Relaxed surfaces of Li2MgSnS4 (Pmn21)

Miller indices refer to the conventional cell with roughly a = 7.9 Å, b = 6.9 Å, c = 6.5 Å. A slab's termination, or an adsorbate's site, needn't be the most stable one. Unless it was free, the lattice is the bulk crystal's, which may come from another functional.

A (010) slab (8 Li, 4 Mg, 16 S and 4 Sn atoms), relaxed in r2SCAN:
32
Lattice="6.4524 0 0 0 7.8955 0 0 0 25.963" pbc="T T F"
S 5.707 1.955 7.078
S 5.707 5.941 7.078
Li 3.362 1.972 7.456
Li 3.362 5.923 7.456
S 2.387 0 8.307
Sn 6.408 0 8.263
Mg 6.388 3.948 8.344
S 2.423 3.948 8.415
Mg 3.19 0 10.62
S 5.646 0 10.557
Sn 3.222 3.948 10.689
S 5.622 3.948 10.683
Li 6.414 1.949 11.783
S 2.415 2.001 11.842
S 2.415 5.894 11.842
Li 6.414 5.947 11.783
S 5.641 1.946 14.121
S 5.641 5.949 14.121
Li 3.188 1.999 14.18
Li 3.188 5.896 14.18
S 2.396 0 15.28
Sn 6.448 0 15.274
Mg 6.416 3.948 15.342
S 2.42 3.948 15.406
S 5.649 0 17.548
Mg 3.162 0 17.619
Sn 3.182 3.948 17.7
S 5.613 3.948 17.656
Li 0.136 1.975 18.507
Li 0.136 5.92 18.507
S 2.481 1.993 18.884
S 2.481 5.903 18.884

A (120) slab (16 Li, 8 Mg, 32 S and 8 Sn atoms), relaxed in r2SCAN:
64
Lattice="6.4524 0 0 0 17.2668 0 0 0 28.1639" pbc="T T F"
S 5.707 16.586 7.131
S 2.463 1.861 7.41
Li 3.352 16.926 7.457
Mg 0.188 1.367 7.927
S 5.699 13.006 8.693
Li 3.349 13.192 9.035
Sn 6.413 15.25 9
S 2.389 15.352 8.977
Sn 3.165 2.797 9.522
S 5.606 2.769 9.555
S 2.476 5.016 9.759
Li 0.142 4.912 10.006
S 5.693 9.424 10.3
Li 3.335 9.569 10.618
Mg 6.384 11.736 10.683
S 2.415 11.787 10.715
S 5.655 16.294 11.042
Mg 3.186 16.313 11.098
S 2.406 1.359 11.341
Li 6.404 1.358 11.404
Li 3.168 5.836 11.904
S 5.623 5.929 11.951
S 2.38 8.12 12.209
Sn 6.421 8.187 12.209
Sn 3.212 12.719 12.793
S 5.614 12.732 12.793
S 2.41 14.973 13.031
Li 6.403 15.012 12.985
Li 3.156 2.282 13.503
S 5.623 2.256 13.54
S 2.412 4.565 13.87
Mg 6.407 4.595 13.853
Mg 3.181 9.061 14.311
S 5.638 9.092 14.294
S 2.397 11.4 14.624
Li 6.382 11.375 14.661
S 5.637 15.951 15.133
Li 3.177 15.911 15.179
S 2.387 0.925 15.37
Sn 6.438 0.938 15.371
Sn 3.195 5.47 15.955
S 5.606 5.536 15.955
S 2.397 7.728 16.213
Li 6.394 7.82 16.26
Li 3.178 12.299 16.76
S 5.632 12.297 16.823
S 2.428 14.63 17.122
Mg 6.412 14.611 17.066
S 5.641 1.869 17.449
Mg 3.158 1.921 17.481
Li 0.108 4.088 17.546
S 2.467 4.232 17.864
Li 3.369 8.745 18.158
S 5.702 8.64 18.405
S 2.38 10.887 18.609
Sn 6.391 10.86 18.642
Li 0.123 0.464 19.128
S 5.615 15.571 19.187
Sn 3.187 15.674 19.164
S 2.473 0.651 19.471
Mg 3.415 12.289 20.237
Li 0.126 13.997 20.707
S 5.689 11.795 20.754
S 2.48 14.337 21.032

A (230) slab (24 Li, 12 Mg, 48 S and 12 Sn atoms), relaxed in r2SCAN:
96
Lattice="6.4524 0 0 0 27.4991 0 0 0 28.3649" pbc="T T F"
S 2.468 1.092 7.1
S 5.71 26.036 7.147
Li 3.355 26.413 7.426
Mg 0.192 0.67 7.674
S 2.483 4.524 9.02
Sn 3.168 2.291 9.074
S 5.609 2.264 9.114
S 5.693 9.042 9.102
S 2.449 11.587 9.14
S 5.7 22.68 9.149
S 2.391 25.044 9.132
Sn 6.415 24.945 9.169
Li 0.152 4.443 9.27
Li 3.324 9.383 9.381
Li 3.351 22.906 9.464
Mg 0.168 11.164 9.696
Li 3.162 5.635 11.038
S 2.385 7.954 11.048
S 2.407 1.096 11.06
Li 6.407 1.095 11.124
S 5.624 5.686 11.083
Sn 6.425 7.946 11.11
Sn 3.148 12.729 11.149
S 5.656 26.239 11.062
Mg 3.187 26.271 11.111
S 5.588 12.711 11.186
S 2.458 14.963 11.169
S 5.69 19.336 11.21
S 2.418 21.725 11.31
Mg 6.386 21.674 11.285
Li 0.128 14.876 11.436
Li 3.329 19.505 11.5
Mg 3.176 9.144 13.042
S 5.644 9.164 13.027
S 5.622 2.249 13.13
Li 3.155 2.286 13.086
S 2.413 4.598 13.144
Mg 6.41 4.601 13.143
S 2.387 11.475 13.094
Li 6.374 11.525 13.207
Li 3.16 15.971 13.222
Sn 3.215 22.919 13.249
S 2.414 25.185 13.198
Li 6.407 25.214 13.152
S 5.617 16.077 13.284
S 2.377 18.282 13.273
Sn 6.417 18.345 13.26
S 5.616 22.928 13.255
S 2.39 1.171 15.11
Sn 6.441 1.18 15.116
Sn 3.191 5.754 15.105
S 5.603 5.817 15.092
S 2.391 8.022 15.081
Li 6.386 8.128 15.142
Li 3.148 12.574 15.158
Mg 3.184 19.497 15.221
S 5.639 19.501 15.221
S 2.395 21.85 15.235
Li 3.18 26.384 15.213
S 5.64 26.413 15.167
S 5.613 12.623 15.271
S 2.417 14.935 15.338
Mg 6.403 14.955 15.323
Li 6.381 21.813 15.279
Li 0.103 4.594 16.865
Li 3.354 9.222 16.929
Mg 3.16 2.424 17.079
S 5.644 2.373 17.055
S 2.464 4.763 17.155
S 5.684 9.136 17.196
S 2.362 11.388 17.179
Sn 6.374 11.37 17.216
Li 3.18 23.004 17.241
S 5.611 16.144 17.316
Sn 3.199 16.153 17.255
S 2.398 18.413 17.282
Li 6.388 18.464 17.327
S 5.633 23.002 17.305
Mg 6.413 25.327 17.254
S 2.43 25.358 17.303
Mg 3.394 12.935 18.669
Li 0.125 1.192 18.901
Li 0.098 14.716 18.984
Li 3.378 19.656 19.095
S 2.474 1.419 19.215
S 5.675 12.511 19.225
S 5.617 26.554 19.233
Sn 3.188 26.653 19.196
S 2.467 15.057 19.263
S 5.709 19.575 19.345
S 2.383 21.835 19.251
Sn 6.394 21.808 19.29
Mg 3.418 23.429 20.691
Li 0.129 25.185 20.938
S 2.483 25.561 21.218
S 5.694 23.007 21.265
